Relaxed structures: R-3m RbLuO2(10-14) on Fm-3m NaF(100)

3 cells of RbLuO2(10-14) on 7 of NaF(100), with [1-210] along [011]; the film is strained by −0.3% and −4.5% in the plane and +1.4% along its normal. The learned potential PET-MAD placed the film on the substrate, for up to three pairs of terminations. DFT then relaxed up to 6 Å on each side of the interface, with the rest of the substrate held and the rest of the film rigid, and the same atoms of each slab alone.

The interface (56 F, 24 Lu, 56 Na, 48 O and 24 Rb atoms), relaxed in r2SCAN+rVV10:
208
Lattice="3.2144 0 0 0 22.5007 0 0 0 50.4" pbc="T T F"
F 0.002 -0.002 6.714
Na 1.608 1.605 6.75
F 0.002 3.213 6.714
Na 1.608 4.819 6.75
F 0.002 6.427 6.714
Na 1.608 8.033 6.75
F 0.002 9.641 6.714
Na 1.608 11.248 6.75
F 0.002 12.856 6.714
Na 1.608 14.462 6.75
F 0.002 16.07 6.714
Na 1.608 17.676 6.75
F 0.002 19.285 6.714
Na 1.608 20.891 6.75
Na 0.006 0.003 9.024
F 1.615 1.611 9.03
Na 0.006 3.217 9.024
F 1.615 4.825 9.03
Na 0.006 6.432 9.024
F 1.615 8.04 9.03
Na 0.006 9.646 9.024
F 1.615 11.254 9.03
Na 0.006 12.86 9.024
F 1.615 14.468 9.03
Na 0.006 16.075 9.024
F 1.615 17.683 9.03
Na 0.006 19.289 9.024
F 1.615 20.897 9.03
F 0 0 11.318
Na 1.607 1.607 11.318
F 0 3.214 11.318
Na 1.607 4.822 11.318
F 0 6.429 11.318
Na 1.607 8.036 11.318
F 0 9.643 11.318
Na 1.607 11.25 11.318
F 0 12.858 11.318
Na 1.607 14.465 11.318
F 0 16.072 11.318
Na 1.607 17.679 11.318
F 0 19.286 11.318
Na 1.607 20.893 11.318
Na 0 0 13.591
F 1.607 1.607 13.591
Na 0 3.214 13.591
F 1.607 4.822 13.591
Na 0 6.429 13.591
F 1.607 8.036 13.591
Na 0 9.643 13.591
F 1.607 11.25 13.591
Na 0 12.858 13.591
F 1.607 14.465 13.591
Na 0 16.072 13.591
F 1.607 17.679 13.591
Na 0 19.286 13.591
F 1.607 20.893 13.591
F 0 0 15.864
Na 1.607 1.607 15.864
F 0 3.214 15.864
Na 1.607 4.822 15.864
F 0 6.429 15.864
Na 1.607 8.036 15.864
F 0 9.643 15.864
Na 1.607 11.25 15.864
F 0 12.858 15.864
Na 1.607 14.465 15.864
F 0 16.072 15.864
Na 1.607 17.679 15.864
F 0 19.286 15.864
Na 1.607 20.893 15.864
F 1.608 1.625 18.079
Na 0 3.228 18.123
Na 3.214 19.27 18.145
F 1.607 20.876 18.092
Na 3.214 22.494 18.06
F 1.607 4.823 18.151
Na 3.213 6.421 18.183
F 1.608 8.032 18.206
Na 0.001 9.65 18.222
F 1.608 11.251 18.223
Na 0 12.863 18.235
F 1.607 14.475 18.221
Na 3.213 16.082 18.212
F 1.607 17.68 18.178
F 0 22.493 20.23
Na 1.607 1.609 20.285
Na 1.606 20.9 20.329
F 0 3.196 20.427
Na 1.607 4.741 20.474
F 0.001 6.314 20.51
Na 1.606 7.972 20.521
Na 1.607 17.754 20.532
F 3.214 19.335 20.452
F 0 9.628 20.592
Na 1.607 11.258 20.612
F 0 12.868 20.591
Na 1.607 14.534 20.574
F 0 16.178 20.572
Na 3.213 0.034 22.381
F 1.607 1.45 22.461
F 1.606 21.07 22.604
F 1.609 7.755 22.731
Na 0 2.896 22.808
Na 0.003 6.107 22.842
F 1.608 14.629 22.803
Na 3.213 19.578 22.815
Na 0.001 9.478 22.937
Na 0.001 12.959 22.972
Na 0 16.396 22.996
F 1.606 18.07 22.966
F 1.609 4.508 23.062
F 1.608 11.296 23.069
O 0.001 2.345 25.127
Rb 1.609 22.364 25.124
O 3.214 9.702 25.222
O 3.213 17.092 25.294
Rb 1.607 7.415 25.379
Rb 1.605 14.814 25.428
Lu 1.607 3.728 25.46
Lu 1.606 11.094 25.453
Lu 1.606 18.487 25.484
O 3.214 12.596 25.618
O 3.213 20.016 25.556
O 0.001 5.218 25.695
O 1.608 3.719 27.632
O 1.607 11.194 27.644
O 1.607 18.689 27.641
Rb 0 1.41 27.833
Lu 0 5.198 27.927
Rb 0.001 8.905 27.933
Lu 3.213 12.657 27.919
Lu 3.213 20.177 27.874
Rb 0.003 16.391 27.968
O 1.607 6.658 28.222
O 1.607 14.121 28.206
O 1.607 21.632 28.155
O 0 5.158 30.156
O 0 12.658 30.156
O 0 20.158 30.156
Rb 1.607 2.921 30.447
Lu 1.607 6.667 30.441
Rb 1.607 10.421 30.447
Lu 1.607 14.167 30.441
Rb 1.607 17.922 30.447
Lu 1.607 21.667 30.441
O 3.214 0.68 30.734
O 3.214 8.18 30.734
O 3.214 15.68 30.734
O 1.607 6.659 32.687
O 1.607 14.159 32.687
O 1.607 21.659 32.687
Lu 3.214 0.667 32.971
Rb 0 4.422 32.978
Lu 3.214 8.167 32.971
Rb 0 11.922 32.978
Lu 3.214 15.667 32.971
Rb 0 19.422 32.978
O 1.607 2.18 33.264
O 1.607 9.68 33.264
O 1.607 17.181 33.264
O 0 0.659 35.218
O 0 8.159 35.218
O 0 15.659 35.218
Lu 1.607 2.167 35.502
Rb 1.607 5.923 35.509
Lu 1.607 9.668 35.502
Rb 1.607 13.423 35.509
Lu 1.607 17.168 35.502
Rb 1.607 20.923 35.509
O 3.214 3.681 35.795
O 3.214 11.181 35.795
O 3.214 18.681 35.795
O 1.607 2.159 37.749
O 1.607 9.66 37.749
O 1.607 17.16 37.749
Lu 3.214 3.668 38.033
Rb 0 7.423 38.039
Lu 3.214 11.168 38.033
Rb 0 14.923 38.039
Lu 3.214 18.669 38.033
Rb 0 22.424 38.039
O 1.607 5.181 38.326
O 1.607 12.682 38.326
O 1.607 20.182 38.326
O 0 3.679 40.285
O 0 11.179 40.285
O 0 18.679 40.285
Rb 1.609 1.491 40.634
Lu 1.607 5.131 40.597
Rb 1.609 8.991 40.634
Lu 1.607 12.631 40.597
Rb 1.609 16.492 40.634
Lu 1.607 20.131 40.597
O 3.214 6.654 40.825
O 3.214 14.154 40.825
O 3.214 21.654 40.825
O 1.607 5.213 42.846
O 1.607 12.713 42.846
O 1.607 20.213 42.846
Lu 3.214 6.772 42.958
Lu 3.214 14.272 42.958
Lu 3.214 21.772 42.958
O 1.607 0.654 43.279
O 1.607 8.154 43.279
O 1.607 15.654 43.279
Rb 0.004 2.978 43.65
Rb 0.004 10.478 43.65
Rb 0.004 17.978 43.65

The strained slab of R-3m RbLuO2(10-14) alone (24 Lu, 48 O and 24 Rb atoms), relaxed in r2SCAN+rVV10:
96
Lattice="3.2144 0 0 0 22.5007 0 0 0 32" pbc="T T F"
Rb 1.605 7.329 6.708
Rb 1.605 14.83 6.705
Rb 1.605 22.33 6.706
O 3.212 2.18 7.011
O 3.212 9.681 7.011
O 3.212 17.181 7.01
Lu 1.605 3.558 7.33
Lu 1.605 11.059 7.33
Lu 1.605 18.559 7.33
O 3.212 5.08 7.424
O 3.212 12.581 7.424
O 3.212 20.081 7.424
O 1.605 3.68 9.435
O 1.605 11.181 9.434
O 1.605 18.681 9.434
Rb 3.212 1.335 9.652
Lu 3.212 5.188 9.674
Rb 3.212 8.836 9.651
Lu 3.212 12.688 9.674
Rb 3.212 16.335 9.65
Lu 3.212 20.188 9.674
O 1.605 6.622 9.964
O 1.605 14.122 9.964
O 1.605 21.622 9.964
O 3.212 5.145 11.916
O 3.212 12.645 11.916
O 3.212 20.145 11.916
Rb 1.605 2.909 12.207
Lu 1.604 6.654 12.2
Rb 1.605 10.409 12.207
Lu 1.604 14.154 12.2
Rb 1.605 17.909 12.207
Lu 1.604 21.654 12.2
O 3.212 0.667 12.493
O 3.212 8.167 12.493
O 3.212 15.667 12.493
O 1.605 6.646 14.447
O 1.605 14.146 14.447
O 1.605 21.646 14.447
Lu 3.212 0.654 14.731
Rb 3.212 4.409 14.738
Lu 3.212 8.154 14.731
Rb 3.212 11.909 14.738
Lu 3.212 15.655 14.731
Rb 3.212 19.41 14.738
O 1.604 2.167 15.024
O 1.604 9.668 15.024
O 1.604 17.168 15.024
O 3.212 0.646 16.978
O 3.212 8.146 16.978
O 3.212 15.647 16.978
Lu 1.604 2.155 17.262
Rb 1.605 5.91 17.268
Lu 1.604 9.655 17.262
Rb 1.605 13.41 17.268
Lu 1.604 17.155 17.262
Rb 1.605 20.91 17.268
O 3.212 3.668 17.555
O 3.212 11.168 17.555
O 3.212 18.668 17.555
O 1.605 2.147 19.508
O 1.605 9.647 19.508
O 1.605 17.147 19.508
Lu 3.212 3.655 19.793
Rb 3.212 7.41 19.799
Lu 3.212 11.156 19.793
Rb 3.212 14.911 19.799
Lu 3.212 18.656 19.793
Rb 3.212 22.411 19.799
O 1.604 5.169 20.086
O 1.604 12.669 20.086
O 1.604 20.169 20.086
O 3.212 3.666 22.044
O 3.212 11.166 22.044
O 3.212 18.666 22.044
Rb 1.607 1.478 22.394
Lu 1.604 5.118 22.357
Rb 1.607 8.979 22.394
Lu 1.604 12.618 22.357
Rb 1.607 16.479 22.394
Lu 1.604 20.118 22.357
O 3.211 6.641 22.584
O 3.211 14.141 22.584
O 3.211 21.641 22.584
O 1.604 5.2 24.605
O 1.604 12.7 24.605
O 1.604 20.201 24.605
Lu 3.211 6.759 24.717
Lu 3.211 14.259 24.717
Lu 3.211 21.76 24.717
O 1.605 0.641 25.039
O 1.605 8.141 25.039
O 1.605 15.642 25.039
Rb 0.002 2.965 25.41
Rb 0.002 10.465 25.41
Rb 0.002 17.965 25.41
